Relaxed point defects in Ba15Sc16Ir4O45 (C2/m)

Each is one defect in a periodic cell, named by the atoms that it adds and removes. Nearby atoms may have rearranged, and its site needn't be the most stable one. Unless it was free, the lattice is the bulk crystal's, which may come from another functional.

One O vacancy (Ba15Ir4O44Sc16, charge +1, atomic moments summing to 0.4 μB), relaxed in r2SCAN:
79
Lattice="3.3123 0 -7.9162 -9.9647 0 -0.0124 -4.9823 14.3457 -0.0062" pbc="T T T"
O 0.842 1.435 -7.907
O 0.817 4.269 -7.884
O -1.699 5.73 -7.892
O -9.138 7.164 -7.895
O -4.14 10.063 -7.919
O -4.144 12.887 -7.916
Ir -4.975 2.868 -6.658
Sc -0.069 5.726 -6.746
Sc -4.991 8.622 -6.736
Ir -9.958 11.491 -6.656
Sc -4.982 14.333 -6.729
Ba -8.251 2.8 -5.854
Ba -3.369 0 -5.836
Ba -3.398 5.698 -5.831
Ba -8.332 8.713 -5.838
Ba -3.265 11.483 -5.843
O -0.799 1.387 -5.298
O -5.755 1.491 -5.3
O -3.377 2.893 -5.327
O -5.804 4.245 -5.32
O -5.842 7.217 -5.324
O -3.35 8.499 -5.315
O -5.745 10.003 -5.295
O -10.774 10.11 -5.316
O -8.373 11.485 -5.325
O -10.748 12.864 -5.303
O -5.784 12.966 -5.305
O -3.364 14.341 -5.299
O -0.694 4.364 -5.244
O -0.616 7.122 -5.24
Sc -1.648 2.856 -4.157
Sc -1.649 8.602 -4.152
Sc -6.636 11.485 -4.166
Sc -11.627 14.343 -4.153
Sc -6.541 5.736 -4.113
Sc -4.983 2.849 -3.773
Sc -4.972 8.613 -3.779
Sc -9.976 11.483 -3.776
Sc -4.992 14.344 -3.787
Sc -10.051 5.734 -3.708
O -8.22 5.744 -2.834
O -8.274 0.016 -2.632
O -5.85 1.386 -2.623
O -0.889 1.497 -2.626
O -3.26 2.842 -2.611
O -0.904 4.242 -2.577
O -5.797 4.356 -2.624
O -5.794 7.103 -2.621
O -10.908 7.185 -2.59
O -3.275 8.67 -2.632
O -10.782 9.962 -2.648
O -5.882 10.09 -2.629
O -8.246 11.488 -2.614
O -5.868 12.857 -2.633
O -10.85 12.953 -2.628
Ba -8.382 2.841 -2.103
Ba -3.303 5.699 -2.093
Ba -8.295 8.662 -2.121
Ba -3.39 11.495 -2.094
Ba -8.266 14.335 -2.101
Ir -1.694 2.854 -1.261
Ir -6.668 11.482 -1.285
Sc -6.656 5.721 -1.209
Sc -11.641 8.631 -1.205
Sc -11.646 14.341 -1.211
O -4.985 0.004 -0.007
O -7.498 1.46 -0.019
Ba -4.988 2.825 -0.043
O -9.961 2.958 -0.021
O -7.497 4.275 -0.043
Ba -9.976 5.685 -0.028
O -7.512 7.153 -0.048
O -9.967 8.641 -0.016
Ba -4.991 8.702 -0.044
O -12.477 10.087 -0.028
Ba -9.962 11.496 -0.029
O -4.979 11.47 -0.015
O -12.478 12.898 -0.019
Ba -4.983 14.335 -0.009

One Ba vacancy (Ba14Ir4O45Sc16, charge -2), loosely relaxed in r2SCAN:
79
Lattice="3.3123 0 -7.9162 -9.9647 0 -0.0124 -4.9823 14.3457 -0.0062" pbc="T T T"
O 0.893 4.294 -7.905
O -9.14 7.179 -7.926
O -6.642 8.627 -7.923
Ba -6.641 11.454 -7.919
O -4.122 12.916 -7.921
Ba -1.745 2.957 -7.773
Ba -1.69 8.543 -7.838
Ba -6.564 5.689 -7.7
Sc -0.007 0.016 -6.734
Ir -4.994 2.844 -6.661
Sc -0.044 5.726 -6.715
Sc -4.949 8.564 -6.696
Ir -9.97 11.486 -6.672
Ba -8.272 2.873 -5.855
Ba -3.277 11.46 -5.857
Ba -8.319 8.631 -5.831
Ba -8.362 14.343 -5.848
O 1.599 0.011 -5.3
O -0.817 1.385 -5.32
O -5.777 1.456 -5.314
O -3.398 2.784 -5.337
O -5.859 4.18 -5.306
O -0.677 4.287 -5.294
O -8.314 5.746 -5.322
O -0.681 7.19 -5.305
O -5.875 7.306 -5.288
O -3.378 8.767 -5.286
O -5.81 10.05 -5.325
O -10.741 10.12 -5.304
O -8.39 11.528 -5.329
O -10.783 12.853 -5.318
O -5.801 12.982 -5.319
Sc -6.657 0.005 -4.16
Sc -1.684 2.906 -4.183
Sc -1.669 8.585 -4.169
Sc -6.65 11.496 -4.178
Sc -6.618 5.745 -4.119
Sc -0.02 0.012 -3.791
Sc -4.994 2.892 -3.792
Sc -9.947 5.747 -3.789
Sc -4.992 8.602 -3.765
Sc -9.983 11.486 -3.775
O -5.855 1.378 -2.652
O -0.911 1.491 -2.658
O -5.887 10.117 -2.652
O -8.282 0.017 -2.643
O -3.258 2.902 -2.623
O -0.874 4.236 -2.64
O -5.848 4.346 -2.633
O -8.245 5.737 -2.649
O -5.847 7.134 -2.609
O -10.835 7.23 -2.65
O -3.281 8.603 -2.614
O -10.83 10.005 -2.646
O -8.252 11.532 -2.614
O -5.853 12.866 -2.642
O -10.853 12.967 -2.647
Ba -3.291 5.701 -2.204
Ba -3.301 0.049 -2.101
Ba -8.373 2.891 -2.11
Ba -8.28 8.61 -2.104
Ba -3.389 11.428 -2.087
Ir -1.675 2.872 -1.28
Ir -6.66 11.491 -1.286
Sc -6.661 0.013 -1.221
Sc -11.62 8.585 -1.209
Sc -6.65 5.707 -1.099
O -7.549 4.227 -0.065
O -4.908 5.689 -0.1
O -7.489 7.223 -0.071
O -12.514 12.903 -0.055
O -7.47 1.454 -0.025
O -2.514 1.47 -0.009
O -9.973 2.647 -0.026
O -12.437 10.087 -0.02
O -7.494 10.093 -0.015
O -4.985 11.237 -0.019
O -9.975 14.315 -0.023
Ba -4.986 14.333 -0.015

One Sc vacancy (Ba15Ir4O45Sc15, charge -3), loosely relaxed in r2SCAN:
79
Lattice="3.3123 0 -7.9162 -9.9647 0 -0.0124 -4.9823 14.3457 -0.0062" pbc="T T T"
O -4.21 1.462 -7.922
O -6.65 2.888 -7.925
O 0.842 4.303 -7.902
Ba -6.659 5.657 -7.883
Ba -1.675 8.683 -7.879
O -4.145 10.044 -7.908
O -1.667 11.433 -7.92
O -9.198 12.886 -7.931
Ba -1.568 2.666 -7.797
Ba -6.553 11.68 -7.802
Sc 0.003 5.718 -6.72
Sc -4.981 8.627 -6.726
Ir -9.956 11.48 -6.653
Ir -4.974 2.867 -6.647
Ba -3.199 0.001 -5.853
Ba -8.349 2.649 -5.901
Ba -3.364 11.696 -5.888
Ba -3.337 5.685 -5.841
Ba -8.32 8.662 -5.846
O -5.751 1.497 -5.301
O -3.395 2.87 -5.311
O -5.772 4.246 -5.306
O -0.827 4.379 -5.312
O -8.349 5.78 -5.321
O -5.77 7.19 -5.324
O -0.79 7.154 -5.319
O -3.368 8.57 -5.315
O -5.814 9.966 -5.319
O -10.752 10.099 -5.313
O -8.378 11.48 -5.317
O -10.733 12.85 -5.308
O 1.694 0.001 -5.222
O -0.841 1.467 -5.233
O -5.823 12.878 -5.24
Sc -6.65 5.726 -4.168
Sc -1.667 8.621 -4.163
Sc -6.614 0.001 -4.131
Sc -1.66 2.884 -4.107
Sc -6.643 11.463 -4.114
Sc -0.005 -0.001 -4.023
Sc -4.998 2.857 -3.764
Sc -9.953 5.768 -3.792
Sc -4.972 8.578 -3.786
Sc -9.982 11.49 -3.771
O -0.851 4.32 -2.654
O -5.843 4.358 -2.651
O -10.827 9.989 -2.658
O -5.835 10.027 -2.661
O -8.313 0.001 -2.634
O -5.896 1.411 -2.637
O -0.87 1.523 -2.612
O -3.273 2.915 -2.594
O -8.248 5.753 -2.64
O -5.837 7.102 -2.642
O -10.817 7.246 -2.65
O -3.266 8.59 -2.635
O -8.257 11.434 -2.601
O -5.853 12.824 -2.617
O -10.877 12.938 -2.643
Ba -8.378 2.819 -2.1
Ba -3.305 5.711 -2.084
Ba -8.288 8.635 -2.092
Ba -3.394 11.525 -2.099
Ba -3.266 0.002 -1.928
Ir -1.662 2.915 -1.294
Ir -6.646 11.431 -1.3
Sc -6.726 0.001 -1.207
Sc -6.636 5.692 -1.212
Sc -11.618 8.653 -1.22
O -5.091 -0.001 -0.111
O -2.433 1.529 -0.081
O -7.413 12.818 -0.084
Ba -0.142 0.001 -0.021
O -7.492 4.275 -0.022
O -4.979 5.74 -0.008
O -12.452 7.187 -0.024
O -7.468 7.16 -0.017
O -9.962 8.601 -0.015
O -12.47 10.073 -0.029

One Sc vacancy (Ba15Ir4O45Sc15, charge -2, atomic moments summing to 0.9 μB), loosely relaxed in r2SCAN:
79
Lattice="3.3123 0 -7.9162 -9.9647 0 -0.0124 -4.9823 14.3457 -0.0062" pbc="T T T"
O -4.214 1.466 -7.923
O 0.844 4.297 -7.898
Ba -6.655 5.675 -7.876
Ba -1.672 8.672 -7.871
O -4.143 10.052 -7.905
Ba -1.589 2.681 -7.799
Ba -6.57 11.671 -7.806
Ir -4.988 2.868 -6.656
Sc 0.002 5.717 -6.712
Sc -4.981 8.628 -6.719
Ir -9.97 11.48 -6.661
Ba -8.366 2.651 -5.887
Ba -3.375 11.697 -5.889
Ba -3.196 0.001 -5.844
Ba -3.341 5.695 -5.831
Ba -8.322 8.652 -5.84
O -5.763 1.507 -5.309
O -3.41 2.876 -5.327
O -5.784 4.239 -5.31
O -0.83 4.376 -5.3
O -8.353 5.777 -5.314
O -5.773 7.194 -5.321
O -0.793 7.152 -5.316
O -3.37 8.579 -5.31
O -5.815 9.97 -5.307
O -10.762 10.106 -5.315
O -8.391 11.474 -5.334
O -10.746 12.839 -5.314
O 1.688 -0.001 -5.229
O -0.843 1.462 -5.231
O -5.823 12.878 -5.237
Sc -6.65 5.728 -4.165
Sc -1.668 8.619 -4.16
Sc -6.616 0.001 -4.142
Sc -1.657 2.88 -4.124
Sc -6.643 11.465 -4.127
Sc -0.002 -0.001 -4.02
Sc -4.999 2.857 -3.761
Sc -9.955 5.767 -3.784
Sc -4.97 8.578 -3.779
Sc -9.979 11.49 -3.768
O -5.838 4.352 -2.651
O -10.825 9.998 -2.657
O -5.885 1.409 -2.641
O -0.858 1.535 -2.602
O -3.249 2.913 -2.582
O -0.843 4.298 -2.638
O -8.249 5.746 -2.635
O -5.839 7.105 -2.635
O -10.817 7.245 -2.643
O -3.266 8.601 -2.629
O -5.826 10.046 -2.646
O -8.234 11.433 -2.587
O -5.84 12.811 -2.607
O -10.873 12.935 -2.647
O -13.288 14.344 -2.647
Ba -8.348 2.821 -2.118
Ba -3.302 5.72 -2.091
Ba -8.286 8.627 -2.097
Ba -3.373 11.524 -2.103
Ba -8.258 14.343 -1.965
Ir -1.654 2.912 -1.282
Ir -6.634 11.432 -1.292
Sc -6.723 0.001 -1.212
Sc -6.635 5.696 -1.21
Sc -11.616 8.649 -1.215
O -2.438 1.538 -0.095
O -7.417 12.804 -0.102
O -10.071 14.344 -0.123
O -9.965 2.879 -0.024
O -7.493 4.269 -0.021
O -4.978 5.739 -0.006
O -12.453 7.186 -0.019
O -7.467 7.163 -0.014
O -9.96 8.607 -0.012
O -12.47 10.08 -0.026
O -4.983 11.437 -0.017
O -12.513 12.882 -0.015
Ba -5.105 14.341 -0.049

One Ir vacancy (Ba15Ir3O45Sc16, charge -3), relaxed in r2SCAN:
79
Lattice="3.3123 0 -7.9162 -9.9647 0 -0.0124 -4.9823 14.3457 -0.0062" pbc="T T T"
O -1.648 0.065 -7.919
O 0.886 1.428 -7.904
Ba -1.674 2.836 -7.868
O -6.65 3.069 -7.928
O 0.807 4.234 -7.915
Ba -6.643 5.74 -7.872
O -4.165 10.077 -7.902
O -4.185 12.88 -7.905
Ba -1.605 8.821 -7.837
Ba -11.562 14.18 -7.837
Ir -4.968 2.872 -6.659
Sc 0.012 5.735 -6.72
Sc -4.994 8.652 -6.713
Sc -4.979 14.319 -6.719
Ba -8.238 2.844 -5.858
Ba -8.437 8.891 -5.893
Ba -8.446 14.109 -5.895
Ba -3.336 5.74 -5.832
Ba -3.13 11.481 -5.828
O 1.608 0.027 -5.299
O -0.772 1.403 -5.313
O -5.763 1.507 -5.314
O -3.379 2.863 -5.34
O -5.763 4.246 -5.302
O -0.823 4.33 -5.314
O -8.343 5.676 -5.316
O -0.79 7.095 -5.317
O -5.738 7.172 -5.319
O -3.38 8.589 -5.315
O -5.815 9.951 -5.254
O -5.776 12.986 -5.271
O -10.833 10.021 -5.246
O -8.295 11.498 -5.227
O -10.839 12.94 -5.233
Sc -1.664 2.839 -4.178
Sc -6.644 5.745 -4.165
Sc -6.652 0.029 -4.127
Sc -1.67 8.575 -4.143
Sc -6.643 11.481 -4.112
Sc -9.989 11.483 -3.994
Sc -4.972 2.878 -3.781
Sc -9.951 5.708 -3.791
Sc -4.995 8.602 -3.765
Sc -4.987 14.339 -3.78
O -10.8 7.146 -2.652
O -8.275 0.054 -2.644
O -5.856 1.47 -2.641
O -0.876 1.493 -2.649
O -3.246 2.822 -2.617
O -0.892 4.214 -2.649
O -5.776 4.393 -2.642
O -8.253 5.674 -2.634
O -5.919 7.145 -2.646
O -3.289 8.498 -2.641
O -10.794 9.966 -2.627
O -5.846 10.086 -2.574
O -8.301 11.467 -2.636
O -5.875 12.893 -2.585
O -10.777 13.012 -2.609
Ba -8.377 2.869 -2.083
Ba -3.287 5.693 -2.098
Ba -8.282 8.695 -2.119
Ba -8.262 14.302 -2.101
Ba -3.365 11.487 -1.933
Ir -1.666 2.84 -1.278
Ir -6.697 11.486 -1.268
Sc -6.632 0.038 -1.227
Sc -6.638 5.753 -1.212
Sc -11.602 8.586 -1.249
Ba -10.067 11.495 -0.157
O -12.446 9.95 -0.135
O -12.418 12.995 -0.125
O -7.502 1.486 -0.026
O -7.449 4.279 -0.016
O -4.972 5.731 -0.012
O -12.407 7.104 -0.025
O -7.479 7.171 -0.009
O -9.944 8.605 -0.014
O -5.098 11.502 -0.042

One interstitial O atom (Ba15Ir4O46Sc16, charge -2), loosely relaxed in r2SCAN:
81
Lattice="3.3123 0 -7.9162 -9.9647 0 -0.0124 -4.9823 14.3457 -0.0062" pbc="T T T"
O -4.126 1.424 -7.899
O -4.177 4.322 -7.87
Ba -6.686 11.469 -7.923
Ba -1.666 2.808 -7.842
Sc -5.053 14.3 -6.758
Ir -4.982 2.846 -6.656
Sc -0.014 5.712 -6.729
Sc -5.007 8.595 -6.746
Ir -10.002 11.46 -6.695
Ba -8.154 2.879 -5.944
Ba -8.355 8.619 -5.854
Ba -3.31 11.488 -5.883
Ba -8.425 14.311 -5.861
Ba -3.353 5.661 -5.813
O -1.188 1.184 -5.51
O -0.892 4.382 -5.351
O -8.418 11.469 -5.366
O -5.777 12.843 -5.418
O -3.399 14.281 -5.377
O -5.766 1.448 -5.317
O -3.448 2.905 -5.262
O -5.795 4.233 -5.323
O -8.379 5.763 -5.304
O -0.813 7.13 -5.32
O -5.769 7.184 -5.314
O -3.392 8.624 -5.329
O -5.858 9.937 -5.335
O -10.771 10.072 -5.34
O -10.819 12.807 -5.327
Sc -6.666 5.723 -4.177
Sc -1.687 8.586 -4.18
Sc -6.653 11.48 -4.214
Sc -11.696 14.329 -4.196
Sc -1.451 2.782 -4.145
O 0.501 2.23 -4.001
Sc 0.022 0.208 -3.818
Sc -4.967 2.842 -3.766
Sc -9.995 5.689 -3.788
Sc -5.015 8.584 -3.798
Sc -10.013 11.455 -3.811
O -5.87 1.328 -2.652
O -5.834 4.377 -2.657
O -10.858 7.199 -2.656
O -3.305 8.576 -2.651
O -10.837 9.961 -2.672
O -5.894 10.069 -2.673
O -8.278 11.463 -2.66
O -5.864 12.792 -2.721
O -10.911 12.903 -2.683
O -0.973 4.288 -2.589
O -8.294 5.739 -2.612
O -5.901 7.133 -2.641
O -13.278 14.265 -2.64
O -1.22 1.223 -2.473
O -3.364 2.873 -2.518
Ba -8.197 2.874 -2.088
Ba -3.326 5.663 -2.118
Ba -8.304 8.627 -2.136
Ba -3.435 11.474 -2.145
Ba -8.362 14.27 -2.149
Ir -1.74 2.825 -1.283
Ir -6.686 11.458 -1.337
Sc -6.65 5.721 -1.211
Sc -11.656 8.601 -1.244
Sc -11.68 14.305 -1.236
O -9.884 2.701 -0.179
Ba -9.969 5.631 -0.121
O -12.469 10.067 -0.053
O -5.013 11.287 -0.058
O -12.558 12.861 -0.073
O -7.456 12.867 -0.058
O -10.001 14.198 -0.101
Ba -5.061 14.337 -0.146
O -2.566 1.436 -0.01
O -2.446 4.331 -0.032
O -4.988 5.717 -0.026
O -7.467 7.181 -0.03
O -2.527 7.186 -0.018
O -9.987 8.562 -0.039
Ba -5.005 8.627 -0.016
O -7.525 10.064 -0.034

One interstitial Ba atom (Ba16Ir4O45Sc16, charge +2), loosely relaxed in r2SCAN:
81
Lattice="3.3123 0 -7.9162 -9.9647 0 -0.0124 -4.9823 14.3457 -0.0062" pbc="T T T"
O -1.626 0.042 -7.907
Ba -6.622 0.052 -7.866
O -4.111 1.483 -7.894
O -6.598 2.704 -7.855
Ba -1.635 2.884 -7.876
O -4.077 4.244 -7.899
Ba -1.677 8.745 -7.907
O -4.132 10.153 -7.906
O -1.691 11.446 -7.886
Ba -6.582 11.618 -7.855
O -9.16 13.001 -7.893
O -4.102 12.966 -7.912
Ba -6.405 5.283 -7.117
Sc 0.127 5.875 -7.006
Sc -5.051 8.662 -6.792
Sc 0.052 0.055 -6.738
Ir -4.873 2.84 -6.591
Ir -9.98 11.614 -6.639
Ba -8.309 8.763 -5.873
Ba -3.323 0.015 -5.784
Ba -8.28 2.793 -5.838
Ba -3.167 5.791 -5.791
Ba -3.271 11.524 -5.816
O -0.5 7.295 -5.64
O -0.796 4.34 -5.544
O -3.387 8.545 -5.475
O -8.279 5.627 -5.423
O -10.831 10.23 -5.364
O 1.668 0.026 -5.299
O -0.695 1.44 -5.32
O -3.312 2.805 -5.292
O -5.839 7.278 -5.298
O -5.764 10.054 -5.31
O -8.38 11.526 -5.315
O -5.762 13.023 -5.331
O -5.723 1.51 -5.248
O -10.7 12.912 -5.223
O -5.557 4.236 -5.116
Sc -1.676 8.605 -4.365
Sc -1.605 2.858 -4.177
Sc -9.981 5.599 -4.244
Sc -6.624 11.571 -4.185
Sc -6.617 0.005 -4.111
Sc -6.621 5.811 -4.04
Sc -4.922 8.707 -3.85
Sc 0.029 0.066 -3.795
Sc -9.96 11.448 -3.771
Sc -4.943 2.825 -3.7
O -1.694 6.718 -3.565
O -0.686 4.199 -2.784
O -8.238 5.885 -2.789
O -3.187 9.115 -2.834
O -10.438 9.517 -2.824
O -0.881 1.485 -2.651
O -5.805 10.237 -2.67
O -5.874 12.947 -2.65
O -8.237 0.098 -2.631
O -5.753 1.325 -2.593
O -3.183 2.913 -2.6
O -5.915 4.333 -2.572
O -5.75 7.191 -2.613
O -8.221 11.591 -2.623
O -10.914 12.819 -2.565
Ba -3.496 5.578 -2.225
Ba -7.938 8.922 -2.168
Ba -3.244 0.057 -2.102
Ba -8.32 2.855 -2.069
Ba -3.522 11.73 -2.103
Ba -10.229 6.78 -1.631
Ir -1.56 2.922 -1.322
Sc -11.812 9.071 -1.279
Ir -6.637 11.585 -1.277
Sc -6.617 0.018 -1.172
Sc -6.676 5.743 -1.164
O -2.507 7.369 -0.337
O -2.253 4.43 -0.125
O -7.709 7.138 -0.098
O -10.049 8.832 -0.069
O -2.449 1.562 -0.025
O -4.982 5.816 -0.044
O -12.519 10.3 -0.037

One interstitial Sc atom (Ba15Ir4O45Sc17, charge +3), loosely relaxed in r2SCAN:
81
Lattice="3.3123 0 -7.9162 -9.9647 0 -0.0124 -4.9823 14.3457 -0.0062" pbc="T T T"
O -1.642 0.021 -7.89
O -4.211 1.448 -7.861
O 0.942 1.473 -7.872
O -1.714 5.846 -7.907
O -9.131 12.884 -7.924
Ba -11.62 14.314 -7.877
Ba -1.623 2.789 -7.845
O -6.575 3.446 -7.763
O -4.563 6.82 -7.807
O -4.063 4.247 -7.687
Sc 0.09 5.751 -6.841
Sc -5.039 8.556 -6.751
Sc -5.575 5.259 -6.707
Ir -9.967 11.489 -6.679
Sc -4.942 14.303 -6.711
Ir -4.943 2.788 -6.525
Ba -8.36 8.675 -5.907
Ba -3.277 11.46 -5.858
Ba -8.277 2.837 -5.821
Ba -8.305 14.253 -5.802
Ba -2.914 5.811 -5.646
O -0.744 4.315 -5.377
O -8.251 5.693 -5.39
O -0.679 7.148 -5.421
O -3.377 8.491 -5.395
O -10.786 10.102 -5.384
O -0.749 1.342 -5.278
O -5.654 6.902 -5.333
O -5.879 9.814 -5.302
O -8.374 11.435 -5.347
O -10.748 12.838 -5.3
O -5.75 12.891 -5.315
O -3.352 14.284 -5.274
O -5.762 1.449 -5.226
O -3.375 2.687 -5.217
O -5.699 4.13 -5.083
Sc -1.667 8.643 -4.24
Sc -6.648 11.436 -4.18
Sc -1.621 2.794 -4.142
Sc -11.627 14.303 -4.118
Sc -9.919 5.708 -3.983
Sc -6.701 5.696 -3.988
Sc -5.006 8.587 -3.778
Sc -9.971 11.488 -3.804
Sc -4.966 14.319 -3.764
Sc -4.948 2.763 -3.61
O -10.973 7.188 -2.868
O -0.924 4.252 -2.74
O -8.319 5.687 -2.65
O -3.309 8.684 -2.713
O -10.8 9.971 -2.717
O -5.852 10.089 -2.652
O -8.256 0.011 -2.6
O -0.81 1.508 -2.593
O -5.963 7.131 -2.593
O -8.232 11.432 -2.637
O -5.897 12.838 -2.629
O -10.816 12.948 -2.608
O -5.852 1.362 -2.542
O -3.202 2.796 -2.514
O -5.885 4.31 -2.497
Ba -3.514 5.708 -2.181
Ba -8.3 8.723 -2.164
Ba -3.421 11.57 -2.128
Ba -8.225 14.312 -2.067
Ba -8.361 2.812 -2.012
Sc -11.718 8.773 -1.308
Ir -6.66 11.444 -1.288
Ir -1.606 2.912 -1.247
Sc -11.619 14.319 -1.169
Sc -6.689 5.701 -1.12
Ba -10.398 5.955 -0.867
O -2.566 7.226 -0.162
O -2.53 4.305 -0.098
O -10.015 8.621 -0.102
O -12.517 10.114 -0.084
Ba -4.952 8.747 -0.026
O -7.434 9.95 -0.018
Ba -9.952 11.504 -0.035
O -4.988 11.663 -0.018
O -7.472 12.846 -0.01

One interstitial Sc atom (Ba15Ir4O45Sc17, charge +2, atomic moments summing to 0.9 μB), loosely relaxed in r2SCAN:
81
Lattice="3.3123 0 -7.9162 -9.9647 0 -0.0124 -4.9823 14.3457 -0.0062" pbc="T T T"
O -1.663 0.006 -7.89
O 0.918 1.421 -7.869
O -1.69 5.873 -7.913
Ba -11.637 14.316 -7.865
O -4.256 1.447 -7.849
Ba -1.619 2.771 -7.809
O -4.532 6.859 -7.81
O -3.938 4.285 -7.614
O -6.428 3.693 -7.542
Sc 0.098 5.73 -6.839
Sc -5.044 8.579 -6.754
Sc -5.51 5.338 -6.687
Ir -9.973 11.477 -6.685
Sc -4.947 14.294 -6.712
Ir -4.862 2.849 -6.483
Ba -8.25 2.838 -5.867
Ba -8.346 8.661 -5.905
Ba -3.281 11.456 -5.859
Ba -8.31 14.22 -5.804
Ba -2.884 5.829 -5.616
O -0.768 4.33 -5.39
O -8.237 5.625 -5.37
O -0.626 7.165 -5.411
O -3.37 8.479 -5.401
O -10.802 10.109 -5.381
O -0.657 1.352 -5.281
O -3.264 2.481 -5.295
O -5.747 7.016 -5.335
O -5.839 9.867 -5.315
O -8.385 11.398 -5.348
O -10.725 12.843 -5.303
O -5.787 12.897 -5.321
O -3.34 14.203 -5.281
O -5.822 1.495 -5.248
O -5.391 4.302 -5.014
Sc -1.665 8.637 -4.24
Sc -6.657 11.438 -4.183
Sc -1.638 2.774 -4.135
Sc -11.635 14.302 -4.118
Sc -9.922 5.696 -3.971
Sc -6.701 5.717 -3.973
Sc -5.006 8.59 -3.791
Sc -9.979 11.475 -3.803
Sc -4.973 14.314 -3.777
Sc -5.017 2.753 -3.643
O -11.067 7.136 -2.881
O -3.326 2.926 -2.703
O -0.872 4.212 -2.747
O -3.315 8.751 -2.725
O -10.763 9.927 -2.72
O -5.885 10.069 -2.66
O -8.274 0.037 -2.601
O -0.886 1.437 -2.623
O -8.33 5.793 -2.639
O -5.909 7.113 -2.584
O -8.249 11.445 -2.634
O -5.9 12.817 -2.642
O -10.868 12.913 -2.612
O -5.853 1.313 -2.543
O -6.031 4.272 -2.502
Ba -3.524 5.61 -2.193
Ba -8.302 8.697 -2.164
Ba -3.255 0.005 -2.07
Ba -3.434 11.567 -2.133
Ba -8.448 2.83 -1.94
Ir -1.632 2.844 -1.264
Sc -11.729 8.743 -1.316
Ir -6.672 11.438 -1.296
Sc -11.646 14.331 -1.167
Sc -6.675 5.694 -1.105
Ba -10.423 5.909 -0.858
O -2.56 7.217 -0.154
O -2.532 4.278 -0.086
O -10.018 8.624 -0.11
O -12.527 10.098 -0.092
Ba -9.966 11.508 -0.064
Ba -4.954 8.728 -0.045
O -7.438 9.954 -0.026
O -4.997 11.658 -0.024
O -7.49 12.831 -0.021
O -12.459 12.872 -0.02

One interstitial Ir atom (Ba15Ir5O45Sc16, charge +3), loosely relaxed in r2SCAN:
81
Lattice="3.3123 0 -7.9162 -9.9647 0 -0.0124 -4.9823 14.3457 -0.0062" pbc="T T T"
O -4.354 1.351 -7.922
Ba -1.631 2.902 -7.857
O -1.681 5.693 -7.92
O -4.178 7.127 -7.919
O 0.802 7.219 -7.917
O -6.663 8.649 -7.927
O -9.163 10.191 -7.854
Ba -6.613 11.444 -7.864
O -4.185 4.158 -7.846
O -6.698 14.34 -7.812
Sc 0.126 0 -6.767
Sc 0.005 5.747 -6.725
Sc -4.979 8.599 -6.73
Ir -5.007 2.78 -6.64
Ir -9.99 11.566 -6.647
Ir -10.119 14.344 -6.571
Ba -8.241 2.901 -5.9
Ba -3.26 11.449 -5.889
Ba -3.336 5.723 -5.805
Ba -8.319 8.621 -5.819
Ba -2.739 0.004 -5.361
O 1.646 0.004 -5.278
O -0.623 1.464 -5.344
O -3.405 2.757 -5.321
O -5.707 4.161 -5.322
O -0.828 4.384 -5.316
O -8.341 5.717 -5.316
O -5.748 7.184 -5.304
O -0.765 7.162 -5.299
O -3.359 8.633 -5.309
O -5.814 9.963 -5.322
O -10.684 10.184 -5.327
O -8.386 11.595 -5.325
O -5.605 12.886 -5.348
O -5.802 1.443 -5.23
O -10.795 12.899 -5.241
Sc -1.633 2.927 -4.175
Sc -6.646 5.727 -4.168
Sc -1.662 8.618 -4.162
Sc -6.612 11.423 -4.179
Sc -6.731 0.001 -4.02
Sc 0.082 0.002 -3.876
Sc -9.967 5.771 -3.786
Sc -4.986 8.574 -3.779
Sc -4.962 2.871 -3.696
Sc -9.943 11.477 -3.703
O -0.946 1.498 -2.741
O -10.852 10.017 -2.653
O -5.871 10.095 -2.652
O -5.921 12.849 -2.743
O -8.283 0.005 -2.623
O -5.882 1.384 -2.557
O -3.276 2.881 -2.593
O -5.873 4.329 -2.646
O -0.888 4.252 -2.647
O -8.268 5.719 -2.624
O -5.866 7.101 -2.611
O -10.848 7.245 -2.62
O -3.285 8.632 -2.619
O -8.254 11.47 -2.599
O -10.865 12.964 -2.567
Ba -8.382 2.932 -2.128
Ba -3.304 5.741 -2.106
Ba -8.285 8.605 -2.106
Ba -3.401 11.418 -2.126
Ba -8.437 14.344 -2.077
Ir -1.689 2.879 -1.308
Ir -6.668 11.469 -1.313
Sc -6.621 0 -1.153
Sc -6.646 5.718 -1.211
Sc -11.625 8.627 -1.219
Ba -0.368 0.005 -0.643
O -2.511 1.471 -0.053
O -9.93 3.019 -0.076
O -4.949 11.31 -0.065
O -7.488 12.877 -0.056
O -2.482 4.275 -0.025
Ba -9.979 5.723 -0.04
Ba -4.997 8.616 -0.031
O -7.466 10.073 -0.03
O -12.664 12.995 -0.021
